Relaxed surfaces of ZrNbPbTlO6 (R3m)

Miller indices refer to the conventional cell with roughly a = 5.8 Å, c = 14.4 Å. A slab's termination, or an adsorbate's site, needn't be the most stable one. Unless it was free, the lattice is the bulk crystal's, which may come from another functional.

A (11-20) slab (4 Nb, 24 O, 4 Pb, 4 Tl and 4 Zr atoms), relaxed in r2SCAN with the first 16 atoms held:
40
Lattice="5.8462 0 0 -0.0087 8.2709 0 0 0 26.7703" pbc="T T F"
Nb 3.098 0.124 11.923
O 2.919 2.017 11.923
Tl 0.145 2.172 11.923
Zr 3.064 4.239 11.923
O 2.82 6.26 11.923
Pb 0.416 6.502 11.923
O 1.444 8.202 13.297
O 1.421 4.134 13.42
O 4.339 8.27 13.351
O 4.372 4.067 13.474
Zr 0.146 0.103 14.848
O 5.747 2.124 14.848
Pb 3.343 2.366 14.848
Nb 0.17 4.259 14.848
O 5.838 6.153 14.848
Tl 3.064 6.307 14.848
Tl 1.337 6.328 6.614
Pb 5.166 2.162 6.786
O 0.316 0.202 7.229
O 0.351 4.084 7.35
O 5.49 2.174 8.997
O 0.157 6.229 9.014
Zr 0.054 0.129 9.234
Nb 0.082 4.325 9.251
O 1.505 4.114 10.39
O 4.435 4.314 10.398
O 4.328 8.154 10.502
O 1.485 8.266 10.556
O 4.412 4.131 16.214
O 1.409 4.019 16.268
O 1.516 0.179 16.372
O 4.424 8.249 16.38
Nb 3.009 0.19 17.519
Zr 2.973 4.265 17.536
O 3.084 2.094 17.756
O 2.563 6.309 17.774
O 3.27 8.219 19.42
O 3.235 4.337 19.541
Pb 2.239 6.297 19.984
Tl 4.265 2.193 20.156

A (01-12) slab (3 Nb, 18 O, 3 Pb, 3 Tl and 3 Zr atoms), relaxed in r2SCAN with the first 10 atoms held:
30
Lattice="5.8506 0 0 0 5.8462 0 0 0 25.7059" pbc="T T F"
O 1.374 4.372 11.635
O 4.476 4.372 11.635
O 1.428 1.421 11.703
O 4.423 1.421 11.703
Nb 0 0.17 11.828
Zr 2.925 3.064 11.807
O 0 5.838 13.721
O 2.925 2.82 13.828
Tl 0 3.064 13.876
Pb 2.925 0.416 14.071
O 1.506 1.523 7.508
O 4.344 1.523 7.508
O 1.493 4.294 7.616
O 4.357 4.294 7.616
Zr 0 0.204 7.718
Nb 2.925 3.006 7.798
Tl 2.925 0.093 9.619
O 2.925 2.897 9.639
Pb 0 3.355 9.684
O 0 5.809 9.676
Zr 0 0.187 15.916
O 1.581 1.437 15.866
O 4.269 1.437 15.866
O 1.44 4.303 15.93
O 4.41 4.303 15.93
Nb 2.925 3.076 16.012
O 2.925 2.917 17.841
Pb 0 3.497 17.808
O 0 5.669 17.893
Tl 2.925 0.384 18.245

A (10-11) slab (3 Nb, 18 O, 3 Pb, 3 Tl and 3 Zr atoms), relaxed in r2SCAN with the first 14 atoms held:
30
Lattice="5.8506 0 0 -2.9253 5.0617 0 0 0 29.4742" pbc="T T F"
Pb 0 0.49 12.276
O -1.374 2.473 12.416
O 1.374 2.473 12.416
O 0 5.022 12.421
Zr 2.925 1.859 13.583
Tl 0 3.549 14.777
O 1.428 0.826 14.866
O 4.423 0.826 14.866
O 2.925 3.369 14.949
Nb 0 0.207 15.96
Pb 2.925 2.181 17.053
O 0 1.651 17.198
O -1.551 4.163 17.193
O 1.551 4.163 17.193
Pb 0 3.908 7.367
O 1.443 0.338 7.596
O 4.408 0.338 7.596
Zr 0 0.197 8.896
Tl 2.925 1.822 9.816
O 0 1.751 10.126
O -1.451 4.157 10.12
O 1.451 4.157 10.12
Nb 0 3.577 11.213
Zr 0 3.498 18.383
O -1.441 2.498 19.541
O 1.441 2.498 19.541
O 0 4.986 19.765
Tl 0 0.068 19.865
Nb 2.925 1.716 20.411
O 2.925 1.905 22.12
